Relaxed point defects in Co2Al5 (P63/mmc)

Each is one defect in a periodic cell, named by the atoms that it adds and removes. Nearby atoms may have rearranged, and its site needn't be the most stable one. Unless it was free, the lattice is the bulk crystal's, which may come from another functional.

One interstitial H atom (Al40Co16H), relaxed in r2SCAN with the lattice free:
57
Lattice="-3.8201 -6.6165 0 7.6401 0 0 0 0 14.9981" pbc="T T T"
Al 3.801 -4.068 0.438
Al 2.199 -1.292 0.438
Al 5.404 -1.292 0.438
Al -0.019 -6.215 1.85
Co -2.386 -5.79 1.851
Co 2.348 -5.79 1.851
Al -1.571 -3.527 1.85
Al 1.533 -3.527 1.85
Co 3.801 -2.218 1.852
Co -0.019 -1.689 1.851
Al 3.801 -4.067 3.267
Al 2.2 -1.293 3.267
Al 5.402 -1.293 3.267
Al 7.621 -0.012 3.73
Al -1.619 -5.347 4.18
Al 1.581 -5.347 4.18
Al -0.019 -2.575 4.18
Co 3.801 -4.946 5.608
Co -0.019 -4.423 5.593
Al 2.247 -3.115 5.596
Al 5.355 -3.115 5.596
Co 1.438 -0.853 5.608
Co 6.164 -0.853 5.608
Al 3.801 -0.423 5.596
Al -1.621 -5.348 7.006
Al 1.583 -5.348 7.006
Al -0.019 -2.573 7.006
Al 7.621 -0.012 7.474
Al 3.801 -4.056 7.931
Al 2.209 -1.299 7.931
Al 5.393 -1.299 7.931
Al -0.019 -6.18 9.326
Al -1.54 -3.545 9.326
Al 1.502 -3.545 9.326
Co -2.388 -5.791 9.35
Co 2.35 -5.791 9.35
Co 3.801 -2.218 9.428
Co -0.019 -1.688 9.35
Al 3.801 -4.171 10.709
Al 2.109 -1.241 10.709
Al 5.493 -1.241 10.709
H 3.801 -2.218 10.919
Al 7.621 -0.012 11.265
Al -1.613 -5.344 11.693
Al 1.575 -5.344 11.693
Al -0.019 -2.582 11.693
Co 3.801 -4.939 13.085
Co -0.019 -4.423 13.108
Al 2.248 -3.114 13.114
Al 5.354 -3.114 13.114
Co 1.444 -0.857 13.085
Co 6.158 -0.857 13.085
Al 3.801 -0.425 13.114
Al -1.62 -5.347 14.522
Al 1.582 -5.347 14.522
Al -0.019 -2.575 14.522
Al 7.621 -0.012 14.965

One interstitial He atom (Al60Co24He), relaxed in r2SCAN with the lattice free:
85
Lattice="3.8175 -6.6121 -7.5219 -7.635 0 -7.5219 3.8175 6.6121 -7.5219" pbc="T T T"
Al -0.001 -0.001 -18.808
Al -2.27 -3.098 -16.922
Co -1.457 -0.842 -16.924
Co 1.444 -0.847 -16.928
Al 3.818 -0.413 -16.924
Co -0.011 1.675 -16.928
Al -1.552 3.512 -16.941
Al 2.154 1.245 -15.569
Al 0 -2.565 -15.503
Al -2.221 1.283 -15.514
Al -0.018 -0.009 -15.04
Al -3.801 6.601 -15.04
Al -3.819 -4.058 -14.578
Al -2.226 -1.282 -14.592
Al 2.213 -1.275 -14.578
Al 5.422 -1.279 -14.58
Al -0.002 2.556 -14.58
Al -1.595 5.325 -14.592
He 3.817 2.204 -14.169
Co -2.362 -5.77 -13.163
Al -1.545 -3.511 -13.172
Al 1.549 -3.519 -13.172
Co -3.807 -2.197 -13.16
Co 3.818 -2.217 -13.16
Co 0.002 -1.681 -13.163
Al -3.813 0.424 -13.171
Co -1.456 0.844 -13.165
Co 1.443 0.834 -13.173
Co 6.191 0.833 -13.173
Al -2.278 3.098 -13.171
Co -0.011 4.414 -13.16
Co -3.82 4.929 -13.165
Al 3.818 0.299 -13.097
Al 2.167 3.156 -13.097
Al -3.785 -4.051 -11.732
Al 3.821 -4.053 -11.74
Al -5.399 -1.25 -11.733
Al -2.218 -1.276 -11.74
Al 2.202 -1.309 -11.732
Al 5.434 -1.312 -11.733
Al -0.035 2.562 -11.733
Al -1.603 5.33 -11.74
Al 1.583 5.36 -11.732
Al 0 0.001 -11.287
Al 2.225 1.286 -10.853
Al 5.409 1.284 -10.853
Al 3.818 4.042 -10.853
Al -1.587 -5.333 -10.834
Al 1.595 -5.32 -10.834
Al -0.008 -2.571 -10.834
Al -5.415 1.289 -10.822
Al -2.226 1.278 -10.822
Al -3.812 4.045 -10.822
Co 3.829 -4.938 -9.406
Co 0 -4.408 -9.402
Al -2.267 -3.1 -9.402
Al 2.266 -3.099 -9.402
Co -6.177 -0.84 -9.402
Co -1.456 -0.827 -9.406
Co 1.456 -0.828 -9.406
Al -3.817 -0.417 -9.4
Al 3.817 -0.412 -9.419
Co -0.001 1.683 -9.402
Co -3.817 2.204 -9.4
Co 3.817 2.204 -9.413
Al -1.548 3.515 -9.4
Al 1.552 3.512 -9.419
Co 2.372 5.765 -9.406
Al 1.662 -5.369 -8.047
Al 0.001 -2.488 -8.047
Al -5.413 1.282 -7.981
Al -2.221 1.283 -7.981
Al 2.222 1.282 -7.992
Al 3.817 4.047 -7.992
Al 0.001 0.02 -7.518
Al -2.211 -1.279 -7.056
Al 2.214 -1.276 -7.058
Al 0.003 2.569 -7.07
Co 0.001 -1.667 -5.651
Al 1.65 -3.455 -5.575
Al -3.822 0.418 -5.65
Co -1.457 0.839 -5.641
Co 1.459 0.839 -5.643
Al 2.274 3.09 -5.649
Al 0.001 0 -3.765

One interstitial N atom (Al60Co24N), relaxed in r2SCAN with the lattice free:
85
Lattice="3.8372 -6.6297 -7.5114 -7.6228 0.0223 -7.5049 3.8046 6.618 -7.5177" pbc="T T T"
Al 0.009 0.01 -18.775
Al -2.264 -3.082 -16.91
Co 1.472 -0.853 -16.91
Co -1.447 -0.849 -16.89
Al 3.825 -0.425 -16.921
Co 0.031 1.636 -16.908
Al -1.48 3.573 -16.609
Al 0.013 -2.585 -15.479
Al -2.206 1.196 -15.481
Al 2.246 1.256 -15.498
Al 0.012 -0.05 -15.029
N -1.202 3.731 -14.659
Al -3.795 -4.026 -14.551
Al 2.241 -1.288 -14.57
Al 5.385 -1.262 -14.565
Al -2.209 -1.314 -14.548
Al 0.086 2.415 -14.529
Al -1.699 5.504 -14.534
Al -2.302 3.097 -13.229
Co 0.006 4.428 -13.194
Co -2.337 -5.763 -13.14
Al -1.52 -3.519 -13.123
Al 1.57 -3.516 -13.141
Co -3.813 -2.201 -13.116
Co 3.817 -2.207 -13.143
Co 0.018 -1.686 -13.139
Al -3.796 0.432 -13.14
Al 3.82 0.435 -13.127
Co -1.438 0.791 -13.124
Co 1.469 0.843 -13.135
Co 6.173 0.848 -13.14
Al 2.297 3.114 -13.143
Co -3.869 5 -13.133
Al 3.836 -4.056 -11.728
Al -3.782 -4.035 -11.689
Al -2.212 -1.284 -11.7
Al 2.228 -1.275 -11.721
Al 5.407 -1.273 -11.719
Al -5.39 -1.246 -11.696
Al -0.011 2.572 -11.737
Al -1.613 5.337 -11.741
Al 1.601 5.337 -11.743
Al 0.013 0.004 -11.255
Al -1.565 -5.338 -10.808
Al 1.614 -5.339 -10.811
Al 0.006 -2.556 -10.798
Al -5.398 1.321 -10.816
Al -2.208 1.268 -10.804
Al 2.236 1.302 -10.793
Al 5.442 1.315 -10.765
Al -3.838 4.081 -10.813
Al 3.855 4.068 -10.771
Co 3.819 -4.933 -9.389
Co 0.023 -4.4 -9.387
Al -2.249 -3.111 -9.357
Al 2.278 -3.097 -9.392
Co -6.205 -0.767 -9.395
Co -1.438 -0.835 -9.373
Co 1.462 -0.836 -9.386
Al -3.82 -0.396 -9.36
Al 3.816 -0.429 -9.403
Co 0.003 1.694 -9.4
Co -3.795 2.227 -9.402
Al -1.555 3.522 -9.401
Al 1.53 3.532 -9.412
Co 2.329 5.798 -9.402
Co 3.848 2.228 -9.347
Al 1.591 -5.319 -7.959
Al 0.021 -2.552 -7.963
Al -5.423 1.339 -7.987
Al -2.202 1.291 -7.975
Al 2.238 1.3 -7.965
Al 3.722 4.113 -7.983
Al 3.786 -6.593 -7.521
Al 0.027 0.019 -7.513
Al 0.006 2.579 -7.058
Al 2.231 -1.274 -7.041
Al -2.152 -1.244 -7.025
Al 1.565 -3.51 -5.611
Co 0.034 -1.668 -5.619
Al -3.794 0.443 -5.634
Co -1.432 0.868 -5.632
Co 1.466 0.854 -5.641
Al 2.259 3.119 -5.64
Al 0.001 0.013 -3.761

One interstitial C atom (Al60CCo24), relaxed in r2SCAN with the lattice free:
85
Lattice="3.8143 -6.6065 -7.507 -7.6286 0 -7.507 3.8143 6.6065 -7.507" pbc="T T T"
Al 0.015 -0.004 -18.741
Al -2.258 -3.1 -16.883
Co -1.45 -0.839 -16.875
Co 1.462 -0.829 -16.866
Al 3.819 -0.501 -16.921
Co 0.016 1.672 -16.869
Al -1.554 3.502 -16.892
Al 2.102 1.208 -15.492
Al -2.229 1.275 -15.461
Al -0.005 -2.581 -15.446
Al -0.047 -0.035 -14.979
Al -3.76 6.578 -14.979
C 3.816 2.2 -14.824
Al -2.249 -1.302 -14.552
Al -1.562 5.305 -14.552
Al -3.791 -4.063 -14.527
Al 2.196 -1.294 -14.527
Al 5.444 -1.289 -14.529
Al -0.019 2.534 -14.529
Al 3.818 0.528 -13.265
Al 2.368 3.034 -13.265
Co -2.339 -5.779 -13.111
Al -1.553 -3.518 -13.109
Al 1.549 -3.505 -13.109
Co -3.833 -2.207 -13.13
Co 3.825 -2.185 -13.13
Co -0.016 -1.693 -13.111
Al -3.823 0.416 -13.114
Co -1.472 0.821 -13.119
Co 1.386 0.793 -13.097
Co 6.25 0.798 -13.097
Al -2.262 3.082 -13.114
Co 0.014 4.385 -13.13
Co -3.789 4.916 -13.119
Al -3.835 -4.056 -11.726
Al 3.816 -4.042 -11.716
Al -5.43 -1.297 -11.719
Al -2.221 -1.287 -11.716
Al 2.224 -1.259 -11.726
Al 5.411 -1.258 -11.719
Al 0.025 2.547 -11.719
Al -1.589 5.321 -11.716
Al 1.616 5.308 -11.726
Al -0.006 -0.013 -11.234
Al -1.573 -5.313 -10.783
Al 1.574 -5.318 -10.783
Al 0.005 -2.59 -10.783
Al -5.411 1.272 -10.788
Al -2.21 1.279 -10.788
Al 2.232 1.286 -10.821
Al 5.399 1.284 -10.821
Al -3.817 4.048 -10.788
Al 3.817 4.028 -10.821
Co 3.802 -4.931 -9.36
Al -2.339 -3.059 -9.414
Al 2.34 -3.054 -9.414
Co -1.444 -0.854 -9.36
Co 1.445 -0.851 -9.362
Co -6.176 -0.841 -9.368
Al -3.814 -0.411 -9.376
Al 3.815 -0.407 -9.385
Co 0.003 1.673 -9.368
Co -3.812 2.2 -9.374
Co 3.816 2.2 -9.383
Al -1.551 3.504 -9.376
Al 1.559 3.504 -9.385
Co 2.36 5.779 -9.362
Co 0.002 -4.407 -9.26
Al 1.718 -5.396 -7.985
Al 0 -2.426 -7.985
Al 2.223 1.291 -7.954
Al 3.825 4.034 -7.954
Al -5.39 1.281 -7.939
Al -2.228 1.293 -7.939
Al -0.002 0.056 -7.472
Al -2.214 -1.257 -7.02
Al 2.209 -1.253 -7.022
Al 0.001 2.596 -7.045
Al 1.449 -3.57 -5.758
Co -0.001 -1.598 -5.59
Al -3.805 0.409 -5.602
Co -1.454 0.858 -5.604
Co 1.452 0.862 -5.612
Al 2.276 3.101 -5.607
Al -0.004 0.01 -3.727

One interstitial O atom (Al60Co24O), relaxed in r2SCAN with the lattice free:
85
Lattice="3.8174 -6.5769 -7.5323 -7.6331 -0.0162 -7.5173 3.8598 6.618 -7.5468" pbc="T T T"
Al 0.061 0.024 -18.817
Al 3.893 -0.367 -16.971
Al -2.24 -3.078 -16.943
Co -1.419 -0.818 -16.939
Co 1.515 -0.802 -16.929
Co 0.063 1.698 -16.925
Al -1.512 3.512 -16.949
Al 2.243 1.289 -15.683
Al 0.009 -2.559 -15.513
Al -2.216 1.283 -15.517
Al 0.015 0.007 -15.062
Al -3.793 -4.038 -14.595
Al -2.204 -1.271 -14.593
Al 2.21 -1.34 -14.619
Al 5.476 -1.223 -14.612
Al -0.056 2.577 -14.618
Al -1.539 5.303 -14.602
O 2.832 1.626 -13.974
Co -2.343 -5.767 -13.171
Al -1.545 -3.502 -13.174
Al 1.554 -3.5 -13.165
Co -3.8 -2.199 -13.169
Co 3.851 -2.117 -13.187
Co -0.003 -1.672 -13.177
Al -3.808 0.414 -13.166
Co -1.456 0.835 -13.169
Co 6.254 0.869 -13.192
Al -2.258 3.089 -13.164
Co 0.089 4.387 -13.186
Co -3.774 4.928 -13.17
Al 3.917 0.398 -13.14
Co 1.292 0.756 -13.081
Al 2.302 3.178 -13.138
Al 3.847 -3.995 -11.776
Al 5.488 -1.261 -11.756
Al 2.216 -1.244 -11.771
Al 0.018 2.547 -11.757
Al -1.535 5.31 -11.763
Al 1.654 5.371 -11.757
Al -3.806 -4.04 -11.739
Al -5.397 -1.287 -11.74
Al -2.219 -1.28 -11.743
Al -0.023 -0.008 -11.239
Al -1.557 -5.304 -10.882
Al 1.631 -5.285 -10.853
Al 0.022 -2.559 -10.86
Al 5.453 1.31 -10.859
Al 3.866 4.059 -10.86
Al -5.395 1.274 -10.832
Al -2.221 1.293 -10.833
Al 2.191 1.269 -10.776
Al -3.77 4.036 -10.826
Co 3.849 -4.896 -9.423
Co 0.031 -4.381 -9.449
Al -2.24 -3.08 -9.422
Al 2.308 -3.06 -9.443
Co -6.167 -0.848 -9.398
Co -1.447 -0.826 -9.405
Co 1.477 -0.821 -9.403
Al -3.805 -0.423 -9.4
Al 3.845 -0.4 -9.426
Co 0.02 1.692 -9.397
Co -3.808 2.19 -9.404
Co 3.841 2.216 -9.431
Al -1.517 3.511 -9.408
Al 1.58 3.532 -9.414
Co 2.431 5.772 -9.43
Al 1.649 -5.287 -8.023
Al 0.048 -2.529 -8.02
Al -5.398 1.259 -7.981
Al -2.203 1.287 -7.982
Al 2.245 1.304 -7.987
Al 3.863 4.053 -8.002
Al -7.61 -0.021 -7.517
Al 0.024 0.022 -7.527
Al -2.18 -1.28 -7.065
Al 2.242 -1.257 -7.073
Al 0.012 2.588 -7.067
Al 1.587 -3.482 -5.665
Al -3.8 0.393 -5.656
Co 1.47 0.862 -5.65
Al 2.294 3.113 -5.667
Co 0.021 -1.653 -5.646
Co -1.43 0.835 -5.647
Al 0.025 0.01 -3.767

One interstitial S atom (Al60Co24S), relaxed in r2SCAN with the lattice free:
85
Lattice="3.8525 -6.6545 -7.5281 -7.6576 -0.0112 -7.4943 3.855 6.6364 -7.511" pbc="T T T"
Al 0.047 -0.005 -18.782
Al 3.889 -0.551 -16.967
Al -2.194 -3.08 -16.891
Co -1.436 -0.826 -16.899
Co 1.505 -0.848 -16.886
Co 0.009 1.666 -16.896
Al -1.543 3.503 -16.915
Al 0.031 -2.585 -15.459
Al 2.106 1.224 -15.512
Al -2.23 1.276 -15.466
Al -0.035 -0.034 -14.994
Al -3.691 6.568 -14.929
Al 2.222 -1.293 -14.552
Al 5.518 -1.338 -14.573
Al -1.526 5.294 -14.572
Al -3.754 -4.097 -14.546
Al -2.234 -1.314 -14.547
S 4.511 1.824 -14.534
Al -0.005 2.542 -14.532
Al 1.588 -3.521 -13.184
Co 3.866 -2.19 -13.152
Co 6.224 0.841 -13.194
Co -2.329 -5.8 -13.111
Al -1.533 -3.536 -13.108
Co -3.852 -2.234 -13.129
Co 0.002 -1.712 -13.116
Al -3.824 0.408 -13.136
Co -1.471 0.821 -13.127
Co 1.395 0.803 -13.124
Al -2.258 3.096 -13.111
Al 2.233 3.123 -13.118
Co 0.016 4.405 -13.113
Co -3.796 4.926 -13.11
Al 3.744 0.264 -12.997
Al -3.777 -4.08 -11.697
Al 3.861 -4.055 -11.738
Al 2.173 -1.368 -11.705
Al -2.242 -1.319 -11.695
Al 5.507 -1.301 -11.743
Al -5.418 -1.208 -11.677
Al -0.007 2.533 -11.71
Al -1.589 5.356 -11.711
Al 1.629 5.354 -11.714
Al -0.02 -0.036 -11.243
Al 1.47 -5.268 -10.991
Al -1.559 -5.36 -10.758
Al -0.013 -2.632 -10.755
Al 2.215 1.242 -10.816
Al -5.415 1.313 -10.788
Al -2.227 1.271 -10.791
Al 5.461 1.285 -10.837
Al -3.799 4.083 -10.779
Al 3.859 4.066 -10.825
Co 4.016 -4.904 -9.395
Al 2.387 -3.086 -9.443
Co -6.183 -0.854 -9.35
Co 1.456 -0.878 -9.371
Co -1.466 -0.843 -9.366
Al -3.826 -0.401 -9.372
Al 3.843 -0.415 -9.411
Co -0.016 1.663 -9.366
Co -3.807 2.231 -9.366
Co 3.834 2.189 -9.408
Al 1.569 3.446 -9.406
Al -1.548 3.519 -9.366
Co 2.431 5.621 -9.38
Al -2.295 -3.117 -9.336
Co 0.078 -4.484 -9.196
Al 2.043 -5.611 -8.524
Al -0.029 -2.44 -7.995
Al 2.24 1.272 -7.962
Al 3.868 4.021 -7.96
Al -5.385 1.294 -7.926
Al -2.233 1.293 -7.942
Al -0.005 0.046 -7.48
Al -2.225 -1.282 -7.016
Al 2.216 -1.258 -7.039
Al 0.018 2.598 -7.041
Co -0.033 -1.611 -5.608
Al -3.846 0.381 -5.629
Co -1.471 0.866 -5.614
Co 1.459 0.861 -5.615
Al 2.294 3.11 -5.612
Al 1.631 -3.365 -5.49
Al -0.027 0.037 -3.712
